Ti6GaSb (Pm-3)

Ti6GaSb was derived from Ta6GaSb (Pm-3; itself a constructed crystal) by replacing Ta by Ti.

Method
The geometry is from r2SCAN (our DFT code, 500 eV cutoff) under symmetry constraints. Single-point runs followed with the hybrid HSE06 (our DFT code). Values from PBEsol (our DFT code) and the machine-learned potential PET-OMat-S follow a separate relaxation.

Computing times, on virtual CPUs of a shared AMD EPYC server
Method | k-points | One run
r2SCAN (our DFT code) | 7×7×7 | 26 s on 1 CPU
PBEsol (our DFT code) | 7×7×7 | 16 s on 1 CPU
mBEEF (VASP) | 7×7×7 | not given
LAK (VASP) | 7×7×7 | not given
HSE06 (our DFT code) | 6×6×6 | 39 s on 4 CPUs
HISS (our DFT code) | 6×6×6 | 41 s on 4 CPUs
PET-OMat-S | n/a | under 1 s on 1 CPU
PBEsol+DMFT (w2dynamics) | 10×10×10 | not given
One run is the wall time to compute the 8-atom cell from scratch, at fixed geometry with those k-points, plus any analysis of its bands, orbitals and charges, which differs between methods. DMFT's k-points and times are for primitive cells, which can have fewer atoms, and one run covers its bands and all the iterations of its loop.

HSE06 tends to make a metal's bands too wide and its moments too large, so a GGA is often nearer to measurement. The density of states is a broadened average over interpolated bands, and can be 20% or more from the value at the Fermi level itself.

Structure
data_Ti6GaSb
_symmetry_space_group_name_H-M 'Pm-3'
_symmetry_Int_Tables_number 200
_cell_length_a 5.134
_cell_length_b 5.134
_cell_length_c 5.134
_cell_angle_alpha 90
_cell_angle_beta 90
_cell_angle_gamma 90
loop_
_atom_site_label
_atom_site_fract_x
_atom_site_fract_y
_atom_site_fract_z
Ga1 0 0 0
Sb1 0.5 0.5 0.5
Ti1 0 0.5 0.2444

Properties
Property | r2SCAN | HSE06 | PBEsol | PET-OMat-S
Formation energy (eV/atom) | −0.377 | n/a | −0.385 | −0.335
Volume per atom (Å³) | 16.91 | n/a | 16.44 | 17.10
Bulk modulus (GPa) | n/a | n/a | 127 | 106
Density of states at E_F (states/eV per atom) | 1.41 | 1.09 | 1.47 | n/a
Shear modulus (GPa) | n/a | n/a | 52 | 36
Debye temperature from elasticity (K) | n/a | n/a | 384 | 325
Highest phonon at Γ (cm⁻¹) | n/a | n/a | 318 | 300

It has no band gap in r2SCAN, and the states at the Fermi level are mainly Ti d. It has none in HSE06 or HISS either. Dynamical mean-field theory (PBEsol+DMFT in w2dynamics; U = 3.7 eV and J = 0.57 eV on Ti d; a static U of 2 eV on Sb p) describes the paramagnet at 600 K. Such results depend on U and J, and some true Mott insulators stay metals. The paramagnet is a Fermi liquid. It has a mass enhancement of 1.3 and no large unscreened d moment.

Stability
At 0 K, r2SCAN finds no imaginary vibration in a supercell of 64 atoms.